Relaxed point defects in ScAuS2 (R-3m)

Each is one defect in a periodic cell, named by the atoms that it adds and removes. Nearby atoms may have rearranged, and its site needn't be the most stable one. Unless it was free, the lattice is the bulk crystal's, which may come from another functional.

P in place of one S atom (Au12PS23Sc12, charge +1), relaxed in r2SCAN:
48
Lattice="-7.5852 2.1897 -7.3047 -1.8963 -7.6639 -7.3047 -9.4816 1.0948 7.3047" pbc="T T T"
Au -9.545 -3.217 -10.988
S -9.502 -3.263 -8.722
S -13.354 -3.193 -8.73
S -3.771 -6.579 -8.633
S -7.586 -0.09 -8.59
Sc -7.455 -4.497 -7.702
Sc -15.164 -4.315 -7.25
Sc -11.474 -4.253 -7.347
Sc -9.585 -1.131 -7.297
Sc -7.579 2.165 -7.291
S -5.704 -5.421 -6.006
S -15.192 -2.121 -5.957
S -13.27 -5.43 -5.897
S -11.547 -2.087 -5.938
S -9.426 1.011 -5.861
P -9.359 -4.844 -5.834
S -8.212 -2.916 -5.825
Au -5.823 -5.349 -3.716
Au -15.096 -1.966 -3.685
Au -5.519 0.885 -3.693
Au -13.28 1.037 -3.656
Au -13.334 -5.49 -3.613
Au -9.307 -5.311 -3.63
Au -7.808 -2.576 -3.602
Au -11.458 -2.064 -3.645
Au -3.793 -2.031 -3.645
Au -9.425 1.105 -3.574
S -15.038 -2.103 -1.41
S -11.351 -2.112 -1.354
S -7.624 -2.077 -1.379
S -3.762 -2.137 -1.359
S -5.604 0.921 -1.419
S -13.107 1.181 -1.387
S -9.475 -5.49 -1.317
S -9.44 1.169 -1.282
Sc -14.96 0.11 -0.186
Sc -5.735 -3.211 -0.072
Sc -13.22 -3.274 0.015
Sc -9.497 -3.254 -0.003
Sc -7.546 0.047 -0.008
Sc -11.319 0.025 0.104
Sc -3.722 -0.014 0.127
S -15.159 2.118 1.345
S -11.375 -4.387 1.355
S -13.319 -1.059 1.376
S -9.416 -1.048 1.428
S -5.727 -1.049 1.373
Au -9.408 -1.218 3.719

P in place of one S atom (Au12PS23Sc12, charge +3), relaxed in r2SCAN:
48
Lattice="-7.5852 2.1897 -7.3047 -1.8963 -7.6639 -7.3047 -9.4816 1.0948 7.3047" pbc="T T T"
Au -9.267 -3.394 -10.966
S -9.31 -3.292 -8.695
S -13.343 -3.126 -8.711
S -3.785 -6.55 -8.585
S -7.511 -0.07 -8.613
Sc -11.378 -4.26 -7.771
Sc -7.265 -4.238 -7.506
Sc -15.162 -4.344 -7.413
Sc -9.444 -1.12 -7.265
Sc -7.556 2.136 -7.28
Sc -3.699 -4.393 -7.194
Sc -5.621 -1.067 -7.194
Sc -13.186 -1.081 -7.107
S -11.297 -2.414 -5.952
S -5.698 -5.437 -5.936
S -7.531 -2.269 -5.937
S -15.202 -2.21 -5.939
S -9.455 1.055 -5.933
S -13.244 -5.497 -5.824
P -11.103 -5.88 -5.636
Au -5.707 -5.219 -3.674
Au -11.225 -2.385 -3.657
Au -7.432 -2.356 -3.662
Au -15.183 -2.337 -3.659
Au -9.522 1.047 -3.674
Au -13.351 1.125 -3.674
Au -3.801 -2.232 -3.59
Au -5.533 1.293 -3.646
Au -10.421 -5.511 -3.544
Au -13.589 -5.333 -3.535
S -9.456 -5.527 -1.435
S -7.502 -2.338 -1.382
S -11.286 -2.216 -1.362
S -14.909 -2.095 -1.403
S -13.263 1.12 -1.392
S -9.484 1.06 -1.412
S -5.589 1.172 -1.363
S -3.771 -2.215 -1.3
Sc -7.46 -0.128 -0.38
Sc -9.45 -3.458 -0.126
Sc -11.448 -0.037 -0.127
Sc -3.752 -0.018 0.065
S -11.269 -4.403 1.375
S -13.166 -1.08 1.426
S -5.792 -0.984 1.354
S -15.061 2.237 1.38
S -9.298 -0.397 1.506
Au -9.26 -0.94 3.737

P in place of one S atom (Au12PS23Sc12, atomic moments summing to 0.6 μB), relaxed in r2SCAN:
48
Lattice="-7.5852 2.1897 -7.3047 -1.8963 -7.6639 -7.3047 -9.4816 1.0948 7.3047" pbc="T T T"
Sc -9.478 -5.474 -14.597
Au -9.507 -3.226 -10.974
S -3.775 -6.569 -8.671
S -13.28 -3.272 -8.693
S -5.685 -3.28 -8.687
S -9.473 -3.243 -8.697
S -7.571 0.017 -8.674
Sc -7.612 -4.379 -7.368
Sc -15.158 -4.385 -7.291
Sc -3.8 -4.383 -7.316
Sc -11.371 -4.332 -7.349
Sc -9.482 -1.079 -7.301
S -5.74 -5.466 -5.958
S -7.597 -2.212 -5.963
S -13.236 -5.477 -5.939
P -9.535 -5.541 -5.857
S -15.172 -2.192 -5.943
S -11.387 -2.168 -5.944
S -9.486 1.097 -5.928
Au -13.253 -5.492 -3.653
Au -5.704 -5.463 -3.674
Au -15.163 -2.186 -3.662
Au -11.373 -2.159 -3.657
Au -7.578 -2.212 -3.679
Au -3.789 -2.186 -3.664
Au -5.664 1.045 -3.661
Au -13.251 1.089 -3.658
Au -9.526 -5.52 -3.63
Au -9.48 1.089 -3.643
S -11.37 -2.183 -1.372
S -7.575 -2.229 -1.395
S -3.778 -2.178 -1.378
S -13.257 1.1 -1.371
S -9.462 1.106 -1.36
S -5.664 1.09 -1.383
S -9.466 -5.474 -1.317
Sc -7.558 -0.045 -0.051
Sc -9.482 -3.282 0.007
Sc -5.681 -3.285 -0.015
Sc -15.172 -0.001 -0.013
Sc -11.373 -0.001 -0.001
Sc -3.791 -0.004 0.005
S -11.402 -4.371 1.359
S -13.286 -1.102 1.355
S -9.476 -1.085 1.363
S -5.681 -1.119 1.36
S -15.169 2.168 1.365
Au -9.481 -1.066 3.649

P in place of one S atom (Au12PS23Sc12, charge +2, atomic moments summing to 0.6 μB), relaxed in r2SCAN:
48
Lattice="-7.5852 2.1897 -7.3047 -1.8963 -7.6639 -7.3047 -9.4816 1.0948 7.3047" pbc="T T T"
Au -9.516 -3.234 -10.993
S -13.35 -3.21 -8.73
S -9.499 -3.225 -8.731
S -3.81 -6.568 -8.634
S -7.592 -0.084 -8.619
Sc -7.441 -4.407 -7.786
Sc -11.47 -4.255 -7.455
Sc -3.758 -4.379 -7.259
Sc -9.598 -1.058 -7.345
Sc -7.622 2.151 -7.303
Sc -15.146 -4.365 -7.21
S -5.822 -5.395 -6.013
S -15.2 -2.161 -5.951
S -13.174 -5.432 -5.902
S -8.011 -2.669 -5.868
S -11.463 -2.176 -5.922
S -9.483 1.037 -5.869
P -9.212 -4.477 -5.697
Au -5.875 -5.325 -3.718
Au -15.081 -1.969 -3.693
Au -5.68 0.885 -3.674
Au -13.268 -5.426 -3.615
Au -7.52 -2.387 -3.647
Au -11.457 -2.155 -3.627
Au -3.903 -2.063 -3.636
Au -13.339 1.013 -3.633
Au -9.4 1.094 -3.581
Au -9.25 -5.009 -3.546
S -7.584 -2.223 -1.385
S -15.001 -2.091 -1.43
S -3.827 -2.126 -1.351
S -5.685 0.962 -1.393
S -13.119 1.153 -1.364
S -9.468 -5.545 -1.304
S -11.368 -2.144 -1.338
S -9.424 1.139 -1.288
Sc -14.994 0.104 -0.157
Sc -7.595 -0.144 -0.099
Sc -9.527 -3.317 -0.002
Sc -5.706 -3.261 0.027
Sc -11.329 0.001 0.115
Sc -3.782 0.002 0.111
S -11.401 -4.419 1.357
S -13.332 -1.066 1.388
S -9.428 -1.11 1.411
S -5.768 -1.057 1.395
S -15.191 2.12 1.357
Au -9.387 -1.266 3.699

P in place of one S atom (Au23PS45Sc23, charge -1), relaxed in r2SCAN:
92
Lattice="9.4816 9.8535 0 11.3779 -2.1897 7.3047 11.3779 -4.3793 -7.3047" pbc="T T T"
S 11.379 -2.183 -5.942
S 15.167 -2.185 -5.941
S 17.06 1.095 -5.938
S 18.953 4.389 -5.935
Au 7.571 -2.184 -3.658
Au 11.382 -2.154 -3.657
Au 15.18 -2.187 -3.654
Au 18.967 -2.199 -3.661
Au 9.483 1.094 -3.659
Au 13.269 1.098 -3.659
Au 17.058 1.092 -3.655
Au 15.169 4.372 -3.657
Au 18.919 4.368 -3.652
Au 22.801 4.373 -3.65
Au 20.863 1.063 -3.644
S 20.867 -5.491 -1.37
S 7.576 -2.192 -1.374
S 11.378 -2.186 -1.375
S 15.18 -2.195 -1.371
S 18.973 -2.203 -1.377
S 22.759 -2.205 -1.373
S 5.682 1.097 -1.378
S 9.484 1.093 -1.374
S 13.271 1.092 -1.374
S 17.069 1.097 -1.372
S 20.863 1.081 -1.364
S 24.656 1.085 -1.37
S 7.586 4.375 -1.365
S 11.377 4.379 -1.365
S 15.167 4.367 -1.372
S 18.949 4.367 -1.372
S 22.769 4.367 -1.37
S 26.552 4.363 -1.376
S 13.257 7.658 -1.369
Sc 13.23 -3.309 0.039
Sc 17.062 -3.286 -0.018
Sc 20.858 -3.291 -0.005
Sc 24.649 -3.285 -0.004
Sc 3.793 0 -0.009
Sc 7.587 -0.011 -0.019
Sc 11.379 -0.015 -0.002
Sc 15.172 -0.011 -0.017
Sc 18.969 0.008 -0.017
Sc 22.747 0.006 -0.009
Sc 26.548 0.001 -0.004
Sc 5.688 3.281 -0.002
Sc 9.484 3.28 -0.004
Sc 13.277 3.28 -0.002
Sc 17.074 3.29 0.009
Sc 20.858 3.34 0.035
Sc 24.643 3.288 0.003
Sc 28.443 3.282 -0.007
Sc 19.005 6.544 0.035
Sc 7.593 6.567 0.014
Sc 11.374 6.571 0.016
Sc 15.176 6.57 -0.018
Sc 9.484 9.842 0.007
S 18.968 -4.377 1.359
S 5.686 -1.087 1.358
S 9.468 -1.061 1.364
S 13.285 -1.062 1.365
S 17.07 -1.095 1.355
S 20.858 -1.097 1.36
S 24.653 -1.095 1.36
S 7.581 2.194 1.358
S 11.378 2.196 1.362
S 15.166 2.191 1.362
S 18.947 2.172 1.368
S 22.773 2.173 1.367
S 26.554 2.189 1.363
S 9.481 5.464 1.378
S 13.276 5.477 1.365
S 17.035 5.479 1.366
P 20.857 5.483 1.414
S 24.683 5.473 1.365
S 11.39 8.773 1.372
Au 9.49 -1.087 3.649
Au 13.266 -1.083 3.65
Au 17.065 -1.088 3.641
Au 11.377 2.183 3.647
Au 15.172 2.184 3.647
Au 13.279 5.473 3.65
Au 24.658 5.459 3.65
Au 15.169 8.756 3.644
Au 18.952 2.193 3.653
Au 22.763 2.194 3.653
Au 17.063 5.46 3.651
Au 20.854 5.462 3.668
S 13.269 -1.104 5.935
S 15.171 2.182 5.933
S 17.076 5.46 5.937
S 20.859 5.46 5.99
